Relaxed structures from a DFT study of SiMe3Cl adsorbed on Ru(0001), with a full layer of H in fcc hollows

They can include metastable forms and reference structures, such as a clean host or a free molecule. Learned potentials proposed many of the starting structures, and made any amorphous part.

A slab (C3ClH25Ru64Si), relaxed in r2SCAN+rVV10 with the first 32 atoms held:
94
Lattice="10.788 0 0 -5.394 9.3427 0 0 0 28" pbc="T T F"
Ru 0 1.557 5
Ru 2.697 1.557 5
Ru 5.394 1.557 5
Ru 8.091 1.557 5
Ru -1.349 3.893 5
Ru 1.349 3.893 5
Ru 4.045 3.893 5
Ru 6.743 3.893 5
Ru -2.697 6.229 5
Ru 0 6.229 5
Ru 2.697 6.229 5
Ru 5.394 6.229 5
Ru -4.045 8.564 5
Ru -1.349 8.564 5
Ru 1.349 8.564 5
Ru 4.045 8.564 5
Ru 1.349 0.779 7.126
Ru 4.045 0.779 7.126
Ru 6.743 0.779 7.126
Ru 9.44 0.779 7.126
Ru 0 3.114 7.126
Ru 2.697 3.114 7.126
Ru 5.394 3.114 7.126
Ru 8.091 3.114 7.126
Ru -1.349 5.45 7.126
Ru 1.349 5.45 7.126
Ru 4.045 5.45 7.126
Ru 6.743 5.45 7.126
Ru -2.697 7.786 7.126
Ru 0 7.786 7.126
Ru 2.697 7.786 7.126
Ru 5.394 7.786 7.126
Ru 0.005 1.554 9.232
Ru 2.702 1.555 9.232
Ru 5.399 1.554 9.232
Ru 8.096 1.554 9.233
Ru -1.343 3.89 9.232
Ru 1.354 3.89 9.232
Ru 4.05 3.89 9.232
Ru 6.747 3.89 9.232
Ru -2.692 6.226 9.233
Ru 0.005 6.225 9.232
Ru 2.702 6.226 9.232
Ru 5.399 6.225 9.232
Ru -4.04 8.562 9.232
Ru -1.344 8.562 9.232
Ru 1.354 8.561 9.232
Ru 4.051 8.562 9.232
Ru 1.357 0.775 11.338
Ru 4.052 0.775 11.337
Ru 6.75 0.774 11.336
Ru 9.447 0.774 11.336
Ru 0.008 3.111 11.337
Ru 2.705 3.11 11.338
Ru 5.401 3.11 11.337
Ru 8.098 3.111 11.337
Ru -1.34 5.445 11.337
Ru 1.356 5.445 11.337
Ru 4.053 5.445 11.337
Ru 6.75 5.446 11.338
Ru -2.689 7.782 11.338
Ru 0.007 7.781 11.337
Ru 2.705 7.781 11.336
Ru 5.402 7.781 11.337
H -1.34 2.337 12.368
H 1.357 2.329 12.375
H 4.057 2.329 12.375
H 6.755 2.336 12.369
H -2.687 4.665 12.374
H 0.011 4.665 12.374
H 2.707 4.668 12.375
H 5.403 4.665 12.374
H -4.036 7.002 12.374
H -1.337 7.002 12.374
H 1.351 7 12.368
H 4.063 7 12.368
H -5.379 9.332 12.369
H -2.687 9.338 12.374
H 0.004 9.331 12.367
H 2.706 9.336 12.369
H 6.467 0.849 14.397
H 9.609 0.901 14.411
H 2.706 7.481 14.39
C 6.492 0.801 15.49
C 9.561 0.877 15.505
C 2.7 7.522 15.484
H 5.6 0.266 15.824
H 1.829 6.967 15.836
H 3.596 7.013 15.844
H 10.473 0.401 15.871
H 6.438 1.822 15.873
H 9.548 1.908 15.863
Si 2.652 9.291 16.056
Cl 2.64 9.279 18.132

A slab (C3ClH25Ru64Si), relaxed in rev-vdW-DF2 with the first 32 atoms held:
94
Lattice="10.8452 0 0 -5.4226 9.3922 0 0 0 28.1484" pbc="T T F"
Ru 0 1.565 5.027
Ru 2.711 1.565 5.027
Ru 5.423 1.565 5.027
Ru 8.134 1.565 5.027
Ru -1.356 3.914 5.027
Ru 1.356 3.914 5.027
Ru 4.066 3.914 5.027
Ru 6.779 3.914 5.027
Ru -2.711 6.262 5.027
Ru 0 6.262 5.027
Ru 2.711 6.262 5.027
Ru 5.423 6.262 5.027
Ru -4.066 8.609 5.027
Ru -1.356 8.609 5.027
Ru 1.356 8.609 5.027
Ru 4.066 8.609 5.027
Ru 1.356 0.783 7.164
Ru 4.066 0.783 7.164
Ru 6.779 0.783 7.164
Ru 9.49 0.783 7.164
Ru 0 3.131 7.164
Ru 2.711 3.131 7.164
Ru 5.423 3.131 7.164
Ru 8.134 3.131 7.164
Ru -1.356 5.479 7.164
Ru 1.356 5.479 7.164
Ru 4.066 5.479 7.164
Ru 6.779 5.479 7.164
Ru -2.711 7.827 7.164
Ru 0 7.827 7.164
Ru 2.711 7.827 7.164
Ru 5.423 7.827 7.164
Ru 0.005 1.563 9.282
Ru 2.716 1.562 9.281
Ru 5.428 1.563 9.279
Ru 8.139 1.563 9.279
Ru -1.351 3.911 9.28
Ru 1.361 3.911 9.28
Ru 4.073 3.911 9.279
Ru 6.783 3.911 9.282
Ru -2.707 6.259 9.281
Ru 0.005 6.258 9.279
Ru 2.716 6.259 9.281
Ru 5.428 6.258 9.279
Ru -4.062 8.607 9.282
Ru -1.351 8.607 9.28
Ru 1.361 8.607 9.281
Ru 4.072 8.607 9.281
Ru 1.363 0.779 11.396
Ru 4.072 0.778 11.394
Ru 6.786 0.78 11.395
Ru 9.496 0.779 11.396
Ru 0.007 3.127 11.396
Ru 2.717 3.126 11.394
Ru 5.43 3.127 11.396
Ru 8.142 3.126 11.397
Ru -1.348 5.475 11.396
Ru 1.361 5.476 11.395
Ru 4.075 5.476 11.395
Ru 6.785 5.476 11.397
Ru -2.705 7.823 11.396
Ru 0.007 7.822 11.395
Ru 2.718 7.823 11.397
Ru 5.43 7.823 11.396
H -1.342 2.342 12.444
H 4.075 2.343 12.437
H 6.785 2.343 12.443
H 1.364 2.355 12.438
H -2.702 4.691 12.44
H 0.01 4.69 12.442
H 2.72 4.696 12.433
H 5.431 4.689 12.443
H -4.057 7.044 12.443
H -1.346 7.04 12.442
H 1.364 7.039 12.442
H 4.076 7.038 12.442
H -2.693 9.381 12.438
H 0.013 9.385 12.434
H 2.72 9.388 12.442
H 5.418 9.379 12.433
H 4.356 0.725 14.513
H 2.796 3.399 14.512
Cl 1.054 0.594 15.242
C 4.234 0.654 15.604
C 2.678 3.328 15.604
H 1.735 3.826 15.876
H -1.223 8.98 15.873
H 5.127 1.1 16.072
H 3.508 3.884 16.069
Si 2.69 1.546 16.161
C 2.433 1.397 18.006
H 2.39 0.342 18.315
H 1.495 1.881 18.314
H 3.262 1.879 18.548

A slab (C3ClH25Ru64Si), relaxed in vdW-DF2 with the first 32 atoms held:
94
Lattice="11.1785 0 0 -5.5893 9.6809 0 0 0 29.0136" pbc="T T F"
Ru 0 1.613 5.181
Ru 2.795 1.613 5.181
Ru 5.589 1.613 5.181
Ru 8.384 1.613 5.181
Ru -1.398 4.034 5.181
Ru 1.398 4.034 5.181
Ru 4.191 4.034 5.181
Ru 6.987 4.034 5.181
Ru -2.795 6.455 5.181
Ru 0 6.455 5.181
Ru 2.795 6.455 5.181
Ru 5.589 6.455 5.181
Ru -4.191 8.874 5.181
Ru -1.398 8.874 5.181
Ru 1.398 8.874 5.181
Ru 4.191 8.874 5.181
Ru 1.398 0.807 7.384
Ru 4.191 0.807 7.384
Ru 6.987 0.807 7.384
Ru 9.782 0.807 7.384
Ru 0 3.227 7.384
Ru 2.795 3.227 7.384
Ru 5.589 3.227 7.384
Ru 8.384 3.227 7.384
Ru -1.398 5.647 7.384
Ru 1.398 5.647 7.384
Ru 4.191 5.647 7.384
Ru 6.987 5.647 7.384
Ru -2.795 8.068 7.384
Ru 0 8.068 7.384
Ru 2.795 8.068 7.384
Ru 5.589 8.068 7.384
Ru 0.006 1.61 9.567
Ru 2.8 1.61 9.566
Ru 5.595 1.611 9.564
Ru 8.39 1.611 9.565
Ru -1.392 4.03 9.566
Ru 1.403 4.031 9.566
Ru 4.198 4.031 9.564
Ru 6.992 4.031 9.567
Ru -2.789 6.451 9.566
Ru 0.005 6.451 9.565
Ru 2.8 6.451 9.566
Ru 5.595 6.451 9.565
Ru -4.186 8.871 9.567
Ru -1.392 8.87 9.565
Ru 1.403 8.871 9.566
Ru 4.197 8.871 9.567
Ru 1.404 0.803 11.745
Ru 4.197 0.803 11.743
Ru 6.995 0.804 11.746
Ru 9.788 0.803 11.748
Ru 0.007 3.223 11.748
Ru 2.8 3.223 11.744
Ru 5.596 3.223 11.747
Ru 8.392 3.222 11.748
Ru -1.39 5.644 11.747
Ru 1.403 5.644 11.747
Ru 4.2 5.644 11.746
Ru 6.992 5.645 11.748
Ru -2.788 8.064 11.747
Ru 0.007 8.062 11.746
Ru 2.802 8.064 11.748
Ru 5.596 8.064 11.747
H -1.388 2.416 12.772
H 1.404 2.429 12.764
H 4.198 2.415 12.765
H 6.991 2.417 12.771
H -2.788 4.837 12.768
H 0.007 4.837 12.771
H 2.8 4.839 12.764
H 5.595 4.835 12.771
H -4.184 7.261 12.772
H -1.391 7.258 12.771
H 1.403 7.257 12.771
H 4.198 7.256 12.77
H -2.779 9.672 12.764
H 0.009 9.676 12.762
H 2.8 9.678 12.77
H 5.584 9.67 12.762
H 4.493 0.652 14.97
H 3.044 3.433 14.971
Cl 1.153 0.685 15.712
C 4.37 0.596 16.054
C 2.934 3.365 16.056
H 2.028 3.906 16.338
H -1.302 9.222 16.33
H 5.278 0.998 16.515
H 3.79 3.873 16.512
Si 2.863 1.571 16.621
C 2.621 1.443 18.484
H 2.533 0.401 18.8
H 1.719 1.971 18.802
H 3.474 1.884 19.008
